Relaxed surfaces of Ac4Ti3O12 (R-3)

Miller indices refer to the conventional cell with roughly a = 5.7 Å, c = 26.8 Å. A slab's termination, or an adsorbate's site, needn't be the most stable one. Unless it was free, the lattice is the bulk crystal's, which may come from another functional.

A (0001) slab (8 Ac, 24 O and 6 Ti atoms), relaxed in r2SCAN:
38
Lattice="5.6354 0 0 -2.8177 4.8804 0 0 0 31.9113" pbc="T T F"
Ac 0 0 8.107
O -1.201 2.143 8.181
O 1.563 2.769 8.181
O -0.361 4.85 8.181
Ti 0 3.254 8.98
Ac 2.818 1.627 10.197
O 0.243 1.587 10.352
O -1.565 3.876 10.352
O 1.322 4.297 10.352
Ti 0 0 11.504
O 1.504 0.617 12.58
O 4.349 0.994 12.58
O 2.6 3.27 12.58
Ac 0 3.254 12.654
Ti 2.818 1.627 13.916
O 1.274 2.227 14.744
O -1.526 2.664 14.744
O 0.252 4.87 14.744
Ac 0 0 15.049
Ac 0 3.254 16.862
O 1.526 0.59 17.168
O 4.362 1.026 17.168
O 2.566 3.264 17.168
Ti 2.818 1.627 17.996
Ac 0 0 19.258
O 1.286 2.26 19.332
O -1.504 2.637 19.332
O 0.218 4.864 19.332
Ti 0 3.254 20.408
O -0.243 1.666 21.56
O 1.496 3.837 21.56
O -1.253 4.258 21.56
Ac 2.818 1.627 21.714
Ti 0 0 22.931
O 4.073 0.485 23.731
O 1.201 1.111 23.731
O 3.179 3.284 23.731
Ac 0 3.254 23.804

A (10-17) slab (16 Ac, 48 O and 12 Ti atoms), relaxed in r2SCAN:
76
Lattice="5.6354 0 0 -2.8177 14.4964 0 0 0 27.9539" pbc="T T F"
O -1.651 12.749 8.082
O 4.22 6.103 8.391
O 4.384 2.259 8.494
O 1.24 6.231 8.464
O -0.25 10.525 8.935
Ac 5.621 0.066 9.297
Ac 2.732 10.563 9.34
Ti -0.338 12.367 9.268
Ac -0.059 4.263 9.448
Ti 2.765 6.173 9.389
O 2.675 0.286 9.457
Ti 2.941 2.14 9.583
Ac -0.098 7.977 9.615
O 2.619 4.124 9.705
O 2.923 8.108 9.671
O 1.467 12.575 9.79
O 1.003 2.099 10.505
O -1.42 12.642 10.719
O 3.85 2.132 11.143
O 4.244 6.078 11.075
O 1.374 6.289 11.169
O 1.302 9.761 11.29
O -1.562 10.022 11.522
O 5.366 0.077 11.93
O 0.12 4.07 12.236
Ac -0.043 14.38 12.224
Ti -0.014 1.904 12.29
Ac 2.766 4.031 12.412
Ti -0.03 6.014 12.459
Ac 2.792 7.99 12.502
Ti -0.014 10.036 12.539
O -0.202 7.973 12.726
Ac 2.845 11.976 12.806
O 0.295 11.873 12.862
O 1.535 1.88 13.288
O 4.385 2.245 13.679
O 4.158 5.722 13.777
O 1.307 6.016 13.907
O 1.51 9.798 14.047
O -1.34 10.092 14.177
O -1.568 13.569 14.275
O 1.283 13.934 14.666
Ac -0.027 3.838 15.148
O 2.522 3.941 15.092
O 3.02 7.841 15.228
Ti 2.831 5.778 15.415
Ac 0.026 7.824 15.452
Ti 2.848 9.8 15.495
Ac 0.052 11.783 15.542
Ac 2.86 1.434 15.73
O 2.698 11.744 15.718
Ti 2.832 13.91 15.664
O 0.269 1.241 16.024
O 4.38 5.792 16.432
O 1.516 6.052 16.664
O 1.444 9.525 16.785
O -1.032 13.682 16.811
O -1.426 9.736 16.878
O 4.237 3.172 17.235
O 1.815 13.715 17.448
O 1.351 3.239 18.164
O 0.199 11.69 18.248
O -0.105 7.706 18.283
Ac 2.915 7.837 18.339
Ti -0.123 13.674 18.371
O 2.96 1.031 18.497
Ac 2.876 11.551 18.506
Ac 0.086 5.251 18.614
Ti 0.052 9.641 18.565
Ac 0.014 1.252 18.657
Ti 3.156 3.447 18.686
O 3.068 5.289 19.019
O 1.578 9.583 19.49
O -1.566 13.555 19.46
O -1.403 9.711 19.563
O 4.469 3.065 19.872

A (11-26) slab (20 Ac, 60 O and 15 Ti atoms), relaxed in r2SCAN:
95
Lattice="9.7608 0 0 3.2536 10.5936 0 0 0 29.2388" pbc="T T F"
O 7.615 0.397 7.809
Ti 9.667 10.222 8.804
O 9.526 8.385 8.888
Ac 9.65 0.746 9.331
O 3.668 8.774 9.311
O 4.87 0.54 9.378
Ac 8.164 6.248 9.433
O 8.77 3.203 9.464
O 4.16 3.225 9.681
Ti 3.33 1.685 10.022
O 1.62 2.453 10.157
O 6.329 5.204 10.327
O 10.528 5.321 10.261
O 6.554 8.006 10.296
O 10.668 10.376 10.368
O 5.465 10.532 10.449
Ac 6.556 2.846 10.51
Ac 11.449 7.817 10.504
Ti 4.888 8.688 10.657
Ti 9.825 3.757 10.965
O 4.123 7.07 11.502
Ac 3.245 4.647 11.588
O 9.081 1.618 11.688
O 8.769 7.141 11.699
Ac 8.013 9.668 11.666
O 3.842 1.646 11.78
O 3.131 9.601 11.805
O 8.292 4.23 11.909
Ti 8.103 0.132 12.356
O 1.218 3.626 12.547
Ac 6.415 6.215 12.573
O 6.519 1.168 12.656
O 5.436 3.681 12.66
O 11.394 6.574 12.729
O 5.793 8.936 12.807
O 10.331 9.064 12.767
Ac 1.573 1.121 12.869
Ti 9.744 7.118 13.316
Ti 4.859 2.164 13.58
Ac 3.309 8.194 13.922
O 4.263 0.166 13.995
O 8.771 0.18 14.1
O 3.907 5.648 14.104
Ac 8.083 3.215 14.202
O 9.238 5.588 14.226
O 8.085 8.101 14.169
O 3.241 2.676 14.264
Ti 6.507 9.196 14.619
O 10.284 2.21 15.013
Ac 1.677 4.583 15.037
O 6.519 5.123 14.975
O 5.854 2.15 15.135
O 10.751 7.619 15.138
O 4.929 10.291 15.069
O 5.497 7.633 15.243
Ac 9.706 10.198 15.317
Ti 4.901 5.635 15.658
Ti 9.777 0.681 15.922
Ac 8.187 6.677 16.369
O 7.221 9.456 16.431
O 8.127 1.224 16.51
O 12.444 9.328 16.472
O 4.325 4.117 16.579
O 3.242 6.631 16.583
Ac 3.346 1.584 16.666
O 8.543 4.173 16.692
Ti 11.419 7.667 16.883
O 1.468 3.568 17.329
O 9.883 8.791 17.434
O 0.991 0.658 17.539
O 5.918 6.152 17.459
O 10.44 6.181 17.551
Ac 5.001 8.724 17.573
O 5.638 0.729 17.737
Ac 6.516 3.151 17.651
Ti 9.697 4.042 18.274
Ti 8.126 9.704 18.581
Ac 3.205 4.953 18.729
Ac 11.326 10.575 18.734
O 7.55 7.86 18.79
O 3.432 2.594 18.912
O 12.107 8.016 18.871
O 6.46 10.386 18.942
O 8.994 2.477 18.978
O 8.141 5.345 19.081
Ti 6.431 6.114 19.216
O 5.6 4.573 19.558
Ac 1.597 1.55 19.805
O 10.751 4.595 19.775
Ac 9.871 7.052 19.908
O 4.89 7.258 19.86
O 9.346 9.618 19.928
Ti 3.347 8.17 20.435
O 3.488 10.007 20.351
O 11.906 7.401 21.43
